Relaxed point defects in AgAu6Sc7O14 (R-3)

Each is one defect in a periodic cell, named by the atoms that it adds and removes. Nearby atoms may have rearranged, and its site needn't be the most stable one. Unless it was free, the lattice is the bulk crystal's, which may come from another functional.

One O vacancy (Ag4Au24O55Sc28, charge +2), loosely relaxed in r2SCAN:
111
Lattice="0 9.8647 6.1119 8.5431 -4.9323 6.1119 8.5431 4.9323 -6.1119" pbc="T T T"
Ag 8.54 4.961 -6.016
Sc 9.902 3.374 -2.787
Sc 6.517 4.534 -2.788
Sc 9.213 6.885 -2.787
O 7.957 3.22 -2.087
O 10.32 5.279 -2.087
O 7.353 6.297 -2.087
O 11.08 1.993 -2.006
O 4.732 4.204 -2.005
O 9.818 8.597 -2.006
Au 14.124 1 0.007
Au 5.516 1.061 -0.029
Au 2.343 2.062 0.007
Au 10.991 2.056 0.016
Au 7.944 3.181 -0.021
Au 4.827 4.247 0.017
Au 13.405 4.245 -0.029
Au 10.361 5.288 -0.021
Au 7.326 6.326 -0.02
Au 9.804 8.492 0.016
Au 6.704 9.489 -0.028
Au 9.158 11.738 0.007
O 11.558 -1.075 2.031
O 5.499 1.032 2.01
O 10.932 2.112 2.03
O 7.924 3.158 2.019
O 13.443 4.244 2.01
O 4.909 4.273 2.03
O 1.834 5.324 2.03
O 10.39 5.281 2.019
O 7.318 6.355 2.019
O 9.79 8.408 2.029
O 6.69 9.518 2.01
O 12.24 10.545 2.029
O 9.209 11.727 2.05
O 2.977 -1.103 2.074
O 8.524 -0.008 2.122
O 14.093 0.96 2.051
O 2.328 2.111 2.05
O 16.552 3.127 2.074
O 4.276 7.418 2.121
O 12.831 7.384 2.122
O 6.103 12.77 2.073
Sc 3.661 0.715 2.97
Sc 12.156 0.724 2.978
Sc 6.08 2.818 3.047
Sc 14.636 2.811 2.971
Sc 3.094 3.907 2.977
Sc 11.605 3.855 3.045
Sc 8.544 4.931 3.03
Sc 7.946 8.122 3.047
Sc 10.382 10.163 2.974
Sc 7.334 11.269 2.97
Sc 9.736 -1.398 3.094
Sc 6.719 -0.356 3.097
Sc 9.117 1.751 3.078
Sc 5.502 6.025 3.078
Sc 14.035 5.995 3.094
Sc 11.011 7.019 3.079
Sc 2.465 7.064 3.095
Sc 13.429 9.13 3.095
Sc 4.877 9.156 3.095
O 4.829 -0.704 4.043
O 12.842 2.436 3.963
O 4.232 2.456 3.962
O 15.279 4.533 4.044
O 8.556 9.904 3.961
O 5.52 10.966 4.042
O 10.972 -2.85 4.076
O 7.914 -1.81 4.108
O 10.391 0.371 4.073
O 7.281 1.429 4.081
O 9.766 3.533 4.05
O 6.72 4.573 4.05
O 3.669 5.612 4.072
O 12.208 5.59 4.08
O 0.59 6.721 4.076
O 9.143 6.69 4.05
O 6.141 7.777 4.08
O 14.696 7.757 4.106
O 3.021 8.848 4.105
O 11.569 8.814 4.072
O 14.068 10.927 4.075
Au 7.961 -1.867 6.146
Au 10.387 0.382 6.107
Au 7.286 1.411 6.113
Ag 4.288 2.458 6.099
Ag 12.81 2.487 6.099
Au 9.792 3.512 6.089
Au 6.686 4.559 6.089
Au 3.682 5.609 6.105
Au 12.219 5.603 6.112
Au 9.143 6.724 6.089
Au 6.125 7.781 6.112
Au 14.725 7.825 6.144
Au 2.951 8.831 6.144
Au 11.56 8.804 6.106
Ag 8.528 9.853 6.099
O 7.3 1.411 8.148
O 9.799 3.49 8.125
O 6.668 4.565 8.127
O 12.214 5.615 8.147
O 9.165 6.74 8.126
O 6.119 7.769 8.147
Sc 8.538 0.065 9.118
Sc 7.945 3.203 9.124
Sc 10.341 5.277 9.122
Sc 7.346 6.314 9.122
Sc 4.331 7.37 9.114
Sc 12.762 7.361 9.116
O 8.544 4.932 10.084

One O vacancy (Ag4Au24O55Sc28, charge +1, atomic moments summing to 0.5 μB), relaxed in r2SCAN:
111
Lattice="0 9.8647 6.1119 8.5431 -4.9323 6.1119 8.5431 4.9323 -6.1119" pbc="T T T"
Ag 8.541 4.936 -5.801
Sc 9.849 3.435 -2.934
Sc 6.596 4.551 -2.938
Sc 9.186 6.809 -2.938
O 7.953 3.211 -2.097
O 10.33 5.282 -2.097
O 7.347 6.305 -2.098
O 11.019 2.057 -2.039
O 4.818 4.225 -2.039
O 9.793 8.512 -2.04
Au 14.09 1.021 -0.004
Au 5.524 1.057 -0.021
Au 2.38 2.082 -0.004
Au 10.966 2.083 -0.004
Au 7.944 3.18 -0.031
Au 4.864 4.256 -0.004
Au 13.406 4.255 -0.021
Au 10.362 5.29 -0.031
Au 7.325 6.327 -0.031
Au 9.795 8.455 -0.005
Au 6.695 9.483 -0.02
Au 9.156 11.693 -0.003
O 11.57 -1.069 2.037
O 5.511 1.035 2.017
O 14.053 1.007 2.035
O 2.389 2.122 2.034
O 10.938 2.111 2.022
O 7.931 3.162 2.017
O 4.904 4.268 2.022
O 13.434 4.254 2.017
O 1.834 5.312 2.036
O 10.383 5.286 2.017
O 7.318 6.347 2.018
O 9.788 8.415 2.022
O 6.687 9.506 2.017
O 12.228 10.551 2.035
O 9.188 11.668 2.035
O 3.032 -1.09 2.057
O 8.53 -0.001 2.117
O 16.514 3.17 2.057
O 4.279 7.409 2.117
O 12.822 7.386 2.117
O 6.085 12.716 2.056
Sc 3.67 0.716 2.986
Sc 12.171 0.727 2.999
Sc 6.085 2.822 3.043
Sc 14.631 2.819 2.986
Sc 3.088 3.892 2.999
Sc 11.6 3.858 3.043
Sc 8.543 4.932 3.031
Sc 7.945 8.116 3.045
Sc 10.372 10.176 2.997
Sc 7.33 11.261 2.987
Sc 9.742 -1.396 3.077
Sc 6.723 -0.358 3.09
Sc 9.126 1.754 3.073
Sc 5.5 6.016 3.074
Sc 14.034 6 3.089
Sc 11.004 7.026 3.074
Sc 2.464 7.058 3.078
Sc 13.424 9.134 3.078
Sc 4.872 9.153 3.088
O 4.253 2.459 3.974
O 12.829 2.454 3.975
O 8.547 9.885 3.974
O 10.976 -2.828 4.072
O 7.924 -1.792 4.097
O 4.848 -0.698 4.052
O 10.392 0.37 4.075
O 7.29 1.433 4.083
O 9.765 3.535 4.058
O 15.265 4.547 4.054
O 6.721 4.573 4.059
O 3.667 5.611 4.074
O 12.2 5.596 4.083
O 0.606 6.705 4.072
O 9.143 6.689 4.059
O 6.139 7.768 4.083
O 14.676 7.758 4.097
O 3.03 8.83 4.096
O 11.569 8.815 4.074
O 5.515 10.947 4.053
O 14.047 10.92 4.071
Au 7.951 -1.819 6.131
Au 10.393 0.383 6.111
Au 7.291 1.425 6.122
Ag 4.286 2.457 6.102
Ag 12.814 2.483 6.102
Au 9.785 3.521 6.104
Au 6.698 4.561 6.104
Au 3.678 5.606 6.109
Au 12.207 5.6 6.121
Au 9.142 6.714 6.104
Au 6.134 7.771 6.122
Au 14.688 7.793 6.131
Au 2.997 8.819 6.131
Au 11.56 8.807 6.111
Ag 8.528 9.857 6.102
O 9.785 3.508 8.147
O 6.691 4.568 8.147
O 9.156 6.719 8.147
O 7.311 1.421 8.162
O 12.2 5.619 8.161
O 6.121 7.755 8.161
Sc 8.537 0.045 9.138
Sc 4.314 7.38 9.135
Sc 12.779 7.37 9.137
Sc 7.95 3.209 9.181
Sc 10.332 5.279 9.18
Sc 7.349 6.307 9.18
O 8.543 4.932 10.172

One Ag vacancy (Ag3Au24O56Sc28, charge -1), loosely relaxed in r2SCAN:
111
Lattice="0 9.8647 6.1119 8.5431 -4.9323 6.1119 8.5431 4.9323 -6.1119" pbc="T T T"
O 8.544 4.934 -3.995
Sc 4.273 2.47 -3.056
Sc 9.736 3.566 -3.097
Sc 6.761 4.586 -3.1
Sc 9.132 6.65 -3.097
O 10.976 2.113 -2.056
O 4.884 4.238 -2.055
O 9.771 8.452 -2.057
O 7.923 3.129 -2.042
O 10.417 5.301 -2.042
O 7.289 6.373 -2.043
Ag 8.546 0.002 -0.002
Au 5.521 1.05 -0.011
Au 14.036 1.059 -0.011
Au 2.439 2.115 -0.011
Au 10.955 2.098 -0.016
Au 7.94 3.141 -0.004
Au 4.881 4.264 -0.015
Au 13.418 4.259 -0.012
Au 10.401 5.309 -0.004
Au 7.293 6.352 -0.004
Au 9.793 8.444 -0.016
Au 6.69 9.492 -0.012
Au 9.152 11.63 -0.009
O 3.059 -1.061 2.039
O 11.588 -1.056 2.048
O 5.527 1.041 2.027
O 14.049 1.053 2.02
O 2.429 2.107 2.02
O 10.953 2.106 2.027
O 7.948 3.171 2.039
O 16.479 3.18 2.041
O 4.893 4.262 2.027
O 13.425 4.268 2.026
O 1.835 5.294 2.047
O 10.369 5.299 2.04
O 7.317 6.33 2.04
O 9.789 8.433 2.027
O 6.681 9.493 2.026
O 12.21 10.564 2.047
O 9.154 11.643 2.021
O 6.095 12.681 2.039
O 8.55 0.008 2.118
O 4.274 7.392 2.12
O 12.807 7.402 2.119
Sc 3.674 0.716 3.028
Sc 12.225 0.717 3.038
Sc 6.092 2.823 3.029
Sc 14.632 2.825 3.028
Sc 3.051 3.855 3.035
Sc 11.599 3.866 3.027
Sc 7.941 8.113 3.027
Sc 10.356 10.231 3.036
Sc 7.326 11.261 3.028
Sc 4.272 -2.464 3.052
Sc 9.761 -1.393 3.082
Sc 6.734 -0.361 3.072
Sc 9.144 1.754 3.081
Sc 0.001 4.934 3.054
Sc 8.544 4.933 3.056
Sc 5.49 6.005 3.081
Sc 14.035 6.014 3.072
Sc 2.455 7.042 3.086
Sc 10.999 7.044 3.083
Sc 4.864 9.149 3.072
Sc 13.414 9.152 3.084
O 4.281 2.468 3.989
O 12.812 2.477 3.99
O 8.538 9.86 3.989
O 10.993 -2.814 4.069
O 7.934 -1.774 4.09
O 4.879 -0.696 4.061
O 10.406 0.375 4.083
O 7.299 1.435 4.084
O 9.773 3.536 4.069
O 6.718 4.57 4.07
O 15.252 4.575 4.062
O 3.664 5.6 4.083
O 12.197 5.606 4.085
O 0.608 6.687 4.07
O 9.14 6.698 4.067
O 6.135 7.763 4.085
O 14.658 7.761 4.088
O 3.038 8.817 4.087
O 11.561 8.828 4.083
O 5.5 10.924 4.061
O 14.029 10.931 4.068
Au 7.937 -1.762 6.122
Au 10.396 0.377 6.12
Au 7.296 1.426 6.126
Ag 4.272 2.47 6.11
Ag 12.815 2.468 6.111
Au 9.796 3.515 6.114
Au 6.689 4.559 6.115
Au 3.672 5.61 6.12
Au 12.209 5.607 6.127
Au 9.148 6.726 6.112
Au 6.134 7.77 6.127
Au 14.653 7.756 6.118
Au 3.049 8.811 6.119
Au 11.567 8.817 6.121
O 9.164 6.74 8.149
O 7.317 1.416 8.166
O 9.798 3.493 8.151
O 6.671 4.568 8.152
O 12.203 5.63 8.168
O 6.113 7.755 8.167
Sc 7.956 3.219 9.206
Sc 10.321 5.282 9.205
Sc 7.355 6.301 9.21
O 8.543 4.933 10.108

One Sc vacancy (Ag4Au24O56Sc27, charge -3), relaxed in r2SCAN:
111
Lattice="0 9.8647 6.1119 8.5431 -4.9323 6.1119 8.5431 4.9323 -6.1119" pbc="T T T"
O 8.541 4.932 -4.014
Sc 9.756 3.534 -3.048
Sc 6.723 4.579 -3.047
Sc 9.144 6.683 -3.046
O 10.98 2.11 -2.061
O 7.932 3.161 -2.064
O 4.876 4.23 -2.06
O 10.38 5.289 -2.064
O 7.311 6.346 -2.063
O 9.766 8.457 -2.061
Ag 8.541 -0.001 -0.001
Ag 17.084 -0.001 0
Au 5.496 1.036 -0.003
Au 14.058 1.05 -0.01
Au 2.422 2.091 -0.01
Au 10.965 2.091 -0.023
Au 7.915 3.072 -0.029
Au 13.438 4.241 -0.004
Au 4.871 4.254 -0.022
Au 10.468 5.316 -0.028
Au 7.247 6.406 -0.027
Ag 12.812 7.397 -0.001
Au 9.792 8.452 -0.023
Au 6.691 9.517 -0.003
Au 9.144 11.652 -0.011
O 3.044 -1.07 2.043
O 11.592 -1.067 2.044
O 5.488 1.013 2.032
O 14.054 1.034 2.022
O 2.409 2.106 2.022
O 10.964 2.086 2.003
O 7.854 2.922 1.951
O 16.488 3.171 2.044
O 13.463 4.247 2.032
O 4.867 4.257 2.004
O 1.822 5.289 2.044
O 10.625 5.341 1.952
O 7.146 6.532 1.952
O 9.794 8.452 2.003
O 6.675 9.536 2.032
O 12.213 10.573 2.044
O 9.16 11.655 2.021
O 6.094 12.694 2.043
O 8.543 -0.029 2.123
O 4.246 7.41 2.123
O 12.837 7.414 2.123
Sc 3.68 0.727 3.039
Sc 12.194 0.736 3.05
Sc 14.613 2.825 3.04
Sc 6.154 2.886 3.036
Sc 3.082 3.867 3.049
Sc 11.507 3.887 3.036
Sc 7.963 8.023 3.037
Sc 10.349 10.193 3.047
Sc 7.33 11.243 3.041
Sc 4.27 -2.467 3.055
Sc 12.813 -2.466 3.055
Sc 9.752 -1.38 3.069
Sc 6.734 -0.329 3.063
Sc 9.12 1.841 3.072
Sc 5.577 5.976 3.074
Sc 14.001 5.997 3.06
Sc 2.47 7.039 3.07
Sc 10.929 6.979 3.074
Sc 4.889 9.128 3.061
Sc 13.403 9.137 3.07
O 4.246 2.45 3.987
O 12.837 2.454 3.988
O 8.54 9.893 3.987
O 10.989 -2.83 4.067
O 7.922 -1.792 4.088
O 4.87 -0.709 4.066
O 10.408 0.328 4.078
O 7.288 1.413 4.106
O 15.261 4.574 4.066
O 3.62 5.618 4.078
O 12.216 5.607 4.106
O 0.595 6.694 4.066
O 6.119 7.778 4.107
O 14.673 7.758 4.088
O 3.028 8.83 4.087
O 11.595 8.851 4.078
O 5.49 10.932 4.066
O 14.039 10.934 4.067
O 9.937 3.333 4.158
O 6.458 4.523 4.159
O 9.229 6.942 4.159
Au 7.943 -1.789 6.12
Au 10.393 0.345 6.113
Au 7.293 1.412 6.132
Ag 12.812 2.466 6.111
Au 9.835 3.457 6.137
Au 6.617 4.545 6.137
Au 3.648 5.622 6.113
Au 12.216 5.608 6.132
Au 9.17 6.792 6.138
Au 6.121 7.772 6.133
Au 14.665 7.77 6.12
Au 3.025 8.811 6.119
Au 11.589 8.826 6.113
O 7.318 1.407 8.17
O 9.772 3.518 8.173
O 6.702 4.574 8.173
O 12.206 5.634 8.17
O 9.15 6.703 8.173
O 6.102 7.754 8.171
Sc 8.541 0 9.167
Sc 7.938 3.181 9.156
Sc 10.359 5.286 9.157
Sc 7.327 6.329 9.157
O 8.542 4.932 10.126

One Au vacancy (Ag4Au23O56Sc28, charge -1), loosely relaxed in r2SCAN:
111
Lattice="0 9.8647 6.1119 8.5431 -4.9323 6.1119 8.5431 4.9323 -6.1119" pbc="T T T"
O 8.542 4.933 -3.993
Sc 9.756 3.54 -3.03
Sc 6.724 4.574 -3.035
Sc 9.138 6.697 -3.024
O 9.768 8.47 -2.051
O 10.986 2.106 -2.047
O 7.924 3.136 -2.028
O 4.87 4.23 -2.047
O 10.393 5.297 -2.027
O 7.29 6.355 -2.031
Ag 8.549 -0.006 0.006
Au 5.505 1.044 -0.004
Au 14.059 1.051 -0.015
Au 2.418 2.092 -0.006
Au 10.962 2.093 -0.004
Au 7.943 3.155 0.013
Au 13.417 4.248 -0.012
Au 4.878 4.251 -0.003
Au 10.394 5.306 0.011
Au 7.292 6.346 0.007
Ag 12.719 7.434 0
Au 9.782 8.453 -0.013
Au 6.689 9.482 -0.014
Au 9.158 11.658 -0.012
O 3.034 -1.06 2.048
O 11.587 -1.075 2.047
O 5.489 1.033 2.029
O 14.057 1.026 2.023
O 2.405 2.1 2.031
O 10.945 2.1 2.032
O 7.951 3.193 2.047
O 16.482 3.156 2.04
O 4.896 4.248 2.034
O 13.425 4.247 2.016
O 1.842 5.296 2.038
O 10.377 5.302 2.049
O 7.324 6.341 2.046
O 9.79 8.439 2.03
O 6.688 9.501 2.026
O 12.209 10.573 2.042
O 9.155 11.659 2.028
O 6.102 12.688 2.044
O 8.563 -0.022 2.12
O 4.282 7.398 2.115
O 12.81 7.408 2.107
Sc 4.283 -2.455 3.043
Sc 3.671 0.721 3.038
Sc 12.201 0.717 3.02
Sc 14.627 2.82 3.022
Sc 3.057 3.859 3.029
Sc 11.6 3.861 3.032
Sc 14.081 6.012 3.015
Sc 7.947 8.116 3.035
Sc 10.361 10.225 3.032
Sc 7.328 11.258 3.032
Sc 9.757 -1.397 3.087
Sc 6.746 -0.301 3.139
Sc 9.092 1.741 3.131
Sc 6.124 2.779 3.096
Sc 8.548 4.932 3.061
Sc 5.493 5.991 3.066
Sc 2.459 7.038 3.072
Sc 11.015 7.038 3.09
Sc 4.875 9.144 3.077
Sc 13.416 9.15 3.073
Sc 4.271 12.326 3.057
O 7.303 1.429 4.043
O 4.261 2.466 4.004
O 12.812 2.458 3.985
O 8.544 9.869 3.996
O 10.991 -2.84 4.067
O 7.933 -1.801 4.093
O 4.861 -0.7 4.071
O 10.41 0.357 4.089
O 9.778 3.54 4.07
O 15.243 4.541 4.063
O 6.721 4.582 4.073
O 3.666 5.606 4.078
O 12.211 5.606 4.078
O 0.629 6.706 4.066
O 9.148 6.707 4.068
O 6.135 7.762 4.084
O 14.657 7.784 4.081
O 3.034 8.823 4.082
O 11.569 8.835 4.082
O 5.505 10.926 4.066
O 14.039 10.934 4.059
Au 7.939 -1.798 6.122
Au 10.404 0.368 6.119
Ag 12.81 2.46 6.106
Au 9.791 3.513 6.102
Au 6.693 4.566 6.102
Au 3.674 5.61 6.115
Au 12.216 5.609 6.115
Au 9.146 6.72 6.107
Au 6.126 7.77 6.126
Au 14.659 7.776 6.115
Au 3.022 8.813 6.12
Au 11.565 8.813 6.12
Ag 17.078 9.85 6.104
O 9.8 3.501 8.132
O 6.676 4.576 8.13
O 9.163 6.72 8.144
O 7.316 1.399 8.204
O 12.216 5.628 8.159
O 6.108 7.773 8.165
Sc 8.51 0.041 9.114
Sc 7.924 3.132 9.083
Sc 7.33 6.326 9.144
Sc 10.347 5.275 9.153
O 8.537 4.919 10.095

One interstitial O atom (Ag4Au24O57Sc28, charge -2), relaxed in r2SCAN:
113
Lattice="0 9.8647 6.1119 8.5431 -4.9323 6.1119 8.5431 4.9323 -6.1119" pbc="T T T"
O 8.553 4.957 -3.999
Sc 9.758 3.537 -3.074
Sc 6.746 4.604 -3.023
Sc 9.155 6.706 -3.024
Sc 4.283 2.506 -2.813
O 10.979 2.117 -2.06
O 9.775 8.474 -2.055
O 7.947 3.148 -2.032
O 4.915 4.347 -1.976
O 10.41 5.29 -2.044
O 7.323 6.391 -2.004
Ag 0.079 0.041 -0.014
Au 5.527 1.003 -0.024
Au 14.065 1.07 -0.006
Au 2.406 2.087 -0.022
Au 10.964 2.104 -0.019
Au 7.951 3.131 0.001
Au 13.409 4.255 -0.018
Au 10.402 5.306 -0.006
Au 7.32 6.341 0.047
Ag 4.388 7.291 -0.002
Ag 12.801 7.401 -0.004
Au 9.788 8.454 -0.015
Au 6.705 9.509 -0.047
Au 9.182 11.647 -0.027
Au 4.92 4.283 0.066
O 3.043 -1.069 2.006
O 5.525 1.01 2.022
O 14.081 1.063 2.032
O 2.416 2.107 2.022
O 10.957 2.108 2.02
O 7.943 3.127 2.036
O 16.492 3.172 2.042
O 13.424 4.255 2.021
O 1.838 5.27 1.995
O 10.381 5.297 2.033
O 9.778 8.441 2.022
O 6.699 9.514 1.973
O 9.146 11.658 2.017
O 11.617 -1.024 2.087
O 8.545 -0.016 2.11
O 4.927 4.222 2.099
O 7.322 6.294 2.088
O 4.547 7.085 2.118
O 12.785 7.419 2.113
O 12.191 10.57 2.051
O 6.115 12.749 2.115
Sc 2.506 7.165 2.734
Sc 4.744 9.123 2.743
Sc 9.788 -1.439 3.045
Sc 3.669 0.71 2.997
Sc 12.226 0.735 3.019
Sc 6.095 2.786 3.039
Sc 14.645 2.84 3.047
Sc 3.077 3.89 3.034
Sc 11.597 3.863 3.048
Sc 8.547 4.91 3.02
Sc 7.893 8.108 3.008
Sc 10.33 10.222 3.038
Sc 7.288 11.255 3.033
Sc 6.74 -0.383 3.083
Sc 9.147 1.725 3.085
Sc 14.009 6.015 3.054
Sc 10.978 7.055 3.091
Sc 13.387 9.16 3.089
Sc 5.516 5.965 3.368
O 4.265 2.438 3.992
O 12.823 2.491 3.99
O 9.777 3.511 4.03
O 15.261 4.59 4.041
O 9.126 6.692 4.038
O 3.025 8.82 4.029
O 8.527 9.864 3.982
O 10.938 -2.857 4.062
O 7.942 -1.801 4.077
O 4.862 -0.706 4.053
O 10.411 0.35 4.06
O 7.304 1.383 4.097
O 6.795 4.459 4.13
O 3.595 5.606 4.096
O 12.179 5.614 4.056
O 0.661 6.674 4.055
O 6.139 7.823 4.093
O 14.558 7.751 4.15
O 11.533 8.844 4.101
O 5.511 10.867 4.06
O 14.035 10.943 4.071
Au 7.945 -1.788 6.116
Au 10.401 0.349 6.084
Au 7.268 1.395 6.149
Au 9.547 3.45 6.053
Au 3.624 5.62 6.119
Au 12.271 5.862 6.079
Au 9.137 6.723 6.064
Au 6.128 7.792 6.117
Au 3.032 8.818 6.052
Ag 8.533 9.855 6.102
Au 6.686 4.519 6.17
Au 14.643 7.803 6.19
Au 11.564 8.859 6.154
O 11.62 3.855 7.678
O 9.359 3.412 8.078
O 12.341 6.041 8.111
O 9.149 6.72 8.086
O 7.273 1.409 8.194
O 6.64 4.558 8.207
O 6.107 7.746 8.159
Sc 10.451 5.168 8.802
Sc 8.566 0.043 9.144
Sc 4.273 7.399 9.143
Sc 7.362 6.295 9.155
Sc 7.903 3.176 9.386
O 8.598 4.969 10.102

One interstitial O atom (Ag4Au24O57Sc28, charge -1, atomic moments summing to 1 μB), loosely relaxed in r2SCAN:
113
Lattice="0 9.8647 6.1119 8.5431 -4.9323 6.1119 8.5431 4.9323 -6.1119" pbc="T T T"
O 8.555 4.956 -4.002
Sc 9.76 3.539 -3.071
Sc 6.751 4.604 -3.023
Sc 9.16 6.705 -3.028
Sc 4.288 2.508 -2.814
O 10.983 2.116 -2.056
O 9.778 8.475 -2.053
O 7.948 3.148 -2.03
O 4.916 4.346 -1.975
O 10.414 5.291 -2.043
O 7.326 6.394 -2.004
Ag 0.084 0.038 -0.012
Au 5.519 0.997 -0.027
Au 14.064 1.068 -0.005
Au 2.404 2.076 -0.024
Au 10.97 2.096 -0.017
Au 7.948 3.132 0.003
Au 13.414 4.259 -0.018
Au 10.4 5.299 -0.003
Au 7.328 6.34 0.046
Ag 4.42 7.256 -0.008
Ag 12.786 7.407 -0.004
Au 9.79 8.452 -0.015
Au 6.698 9.509 -0.047
Au 9.183 11.642 -0.026
Au 4.92 4.275 0.065
O 3.045 -1.069 1.998
O 5.527 1.012 2.017
O 14.082 1.063 2.029
O 2.42 2.11 2.017
O 10.961 2.114 2.022
O 7.946 3.131 2.039
O 16.494 3.175 2.039
O 13.419 4.256 2.019
O 1.837 5.274 1.993
O 10.382 5.287 2.039
O 9.777 8.442 2.02
O 6.694 9.515 1.973
O 12.191 10.569 2.044
O 9.147 11.658 2.016
O 11.618 -1.027 2.08
O 8.548 -0.017 2.107
O 4.93 4.228 2.097
O 7.322 6.297 2.088
O 4.531 7.103 2.108
O 12.786 7.416 2.111
O 6.11 12.747 2.113
Sc 2.504 7.162 2.739
Sc 4.745 9.122 2.739
Sc 9.787 -1.436 3.049
Sc 3.671 0.713 2.997
Sc 12.229 0.736 3.021
Sc 6.094 2.788 3.038
Sc 14.646 2.841 3.046
Sc 3.079 3.889 3.036
Sc 8.546 4.913 3.023
Sc 7.893 8.111 3.013
Sc 10.331 10.224 3.037
Sc 7.292 11.258 3.035
Sc 6.74 -0.381 3.076
Sc 9.149 1.725 3.074
Sc 11.599 3.865 3.058
Sc 14.006 6.012 3.051
Sc 10.976 7.053 3.081
Sc 13.385 9.163 3.08
Sc 5.515 5.972 3.355
O 4.268 2.442 3.995
O 12.826 2.492 3.994
O 15.26 4.594 4.042
O 9.127 6.694 4.043
O 3.028 8.82 4.015
O 8.527 9.865 3.983
O 10.94 -2.863 4.059
O 7.943 -1.799 4.08
O 4.866 -0.704 4.055
O 10.413 0.352 4.062
O 7.312 1.387 4.101
O 9.774 3.507 4.061
O 6.793 4.466 4.132
O 3.595 5.616 4.091
O 12.18 5.621 4.074
O 0.665 6.677 4.058
O 6.125 7.833 4.086
O 11.535 8.841 4.104
O 5.508 10.862 4.057
O 14.034 10.942 4.074
O 14.551 7.75 4.152
Au 3.031 8.808 6.042
Au 7.947 -1.788 6.115
Au 10.404 0.352 6.083
Au 7.285 1.398 6.146
Au 9.536 3.432 6.085
Au 3.625 5.621 6.114
Au 12.269 5.875 6.096
Au 9.137 6.715 6.067
Au 6.117 7.798 6.112
Au 11.572 8.847 6.15
Ag 8.528 9.857 6.101
Au 6.694 4.523 6.172
Au 14.633 7.799 6.19
O 11.576 3.873 7.616
O 9.358 3.398 8.09
O 12.34 6.027 8.117
O 9.149 6.719 8.088
O 7.274 1.41 8.189
O 6.647 4.555 8.208
O 6.109 7.745 8.155
Sc 10.44 5.178 8.825
Sc 4.273 7.4 9.141
Sc 8.566 0.041 9.151
Sc 7.357 6.299 9.158
Sc 7.893 3.175 9.401
O 8.6 4.968 10.105

One interstitial Ag atom (Ag5Au24O56Sc28, charge +1), loosely relaxed in r2SCAN:
113
Lattice="0 9.8647 6.1119 8.5431 -4.9323 6.1119 8.5431 4.9323 -6.1119" pbc="T T T"
O 8.539 4.931 -3.991
Sc 9.152 6.691 -3.064
Sc 12.805 2.48 -3.049
Sc 9.756 3.547 -3.018
Sc 6.736 4.581 -3.017
O 9.766 8.475 -2.053
O 10.978 2.118 -2.031
O 7.922 3.144 -2.016
O 4.861 4.205 -2.026
O 10.403 5.309 -2.026
O 7.353 6.376 -2.019
Ag 5.081 6.485 -0.289
Ag 8.532 0.01 0.008
Ag 17.077 0.013 0.007
Au 5.521 1.007 0.004
Au 14.058 1.062 0.011
Au 2.392 2.088 -0.01
Au 10.955 2.119 0.008
Au 7.936 3.135 0.022
Au 4.842 3.898 0.016
Au 13.402 4.264 0.005
Au 10.436 5.294 0.014
Au 7.667 6.338 0.021
Ag 12.804 7.414 0.005
Au 9.793 8.487 -0.016
Au 6.644 9.48 -0.003
Au 9.136 11.66 0.007
O 3.034 -1.056 2.046
O 5.518 1.039 2.042
O 2.42 2.112 2.023
O 10.947 2.138 2.047
O 16.481 3.189 2.044
O 4.884 4.208 2.037
O 13.403 4.278 2.045
O 7.353 6.348 2.046
O 9.768 8.472 2.02
O 6.656 9.502 2.031
O 9.147 11.674 2.039
O 11.572 -1.039 2.053
O 8.538 0.008 2.128
O 14.064 1.041 2.058
O 7.922 3.172 2.058
O 1.832 5.321 2.055
O 10.376 5.297 2.055
O 4.261 7.4 2.133
O 12.811 7.431 2.113
O 12.202 10.584 2.05
O 6.1 12.712 2.057
Sc 3.67 0.718 3.037
Sc 12.196 0.736 3.011
Sc 14.629 2.849 3.007
Sc 3.05 3.864 3.048
Sc 5.482 6.004 3.042
Sc 10.984 7.077 3.041
Sc 10.347 10.244 3.042
Sc 7.318 11.269 3.027
Sc 12.805 -2.454 3.061
Sc 9.747 -1.381 3.102
Sc 6.72 -0.353 3.088
Sc 9.13 1.758 3.069
Sc 6.084 2.816 3.083
Sc 11.584 3.89 3.085
Sc 8.534 4.945 3.064
Sc 17.076 4.947 3.063
Sc 14.016 6.028 3.072
Sc 2.439 7.047 3.127
Sc 7.937 8.133 3.055
Sc 4.868 9.158 3.12
Sc 13.395 9.175 3.094
O 4.256 2.463 4.01
O 12.804 2.497 4
O 8.528 9.883 3.999
O 10.967 -2.821 4.069
O 7.918 -1.785 4.09
O 4.864 -0.692 4.078
O 10.409 0.389 4.097
O 7.298 1.421 4.105
O 9.714 3.543 4.082
O 6.692 4.595 4.071
O 15.236 4.576 4.073
O 3.663 5.612 4.083
O 12.183 5.686 4.089
O 0.584 6.703 4.084
O 9.146 6.72 4.067
O 6.121 7.756 4.08
O 14.644 7.779 4.101
O 3.001 8.855 4.075
O 11.548 8.851 4.088
O 5.494 10.932 4.076
O 14.032 10.948 4.083
Au 7.931 -1.773 6.122
Au 10.422 0.411 6.131
Au 7.272 1.399 6.139
Au 9.405 3.55 6.108
Au 6.631 4.593 6.113
Au 3.669 5.62 6.123
Au 12.219 5.978 6.111
Au 9.131 6.75 6.105
Au 6.112 7.77 6.12
Au 14.672 7.794 6.134
Au 3.01 8.826 6.119
Au 11.547 8.882 6.125
Ag 11.995 3.391 6.405
O 9.714 3.516 8.147
O 9.142 6.747 8.142
O 7.301 1.417 8.176
O 6.66 4.581 8.153
O 12.203 5.684 8.152
O 6.088 7.774 8.159
Sc 10.33 5.309 9.142
Sc 7.309 6.342 9.145
Sc 7.913 3.198 9.189
O 8.526 4.959 10.116
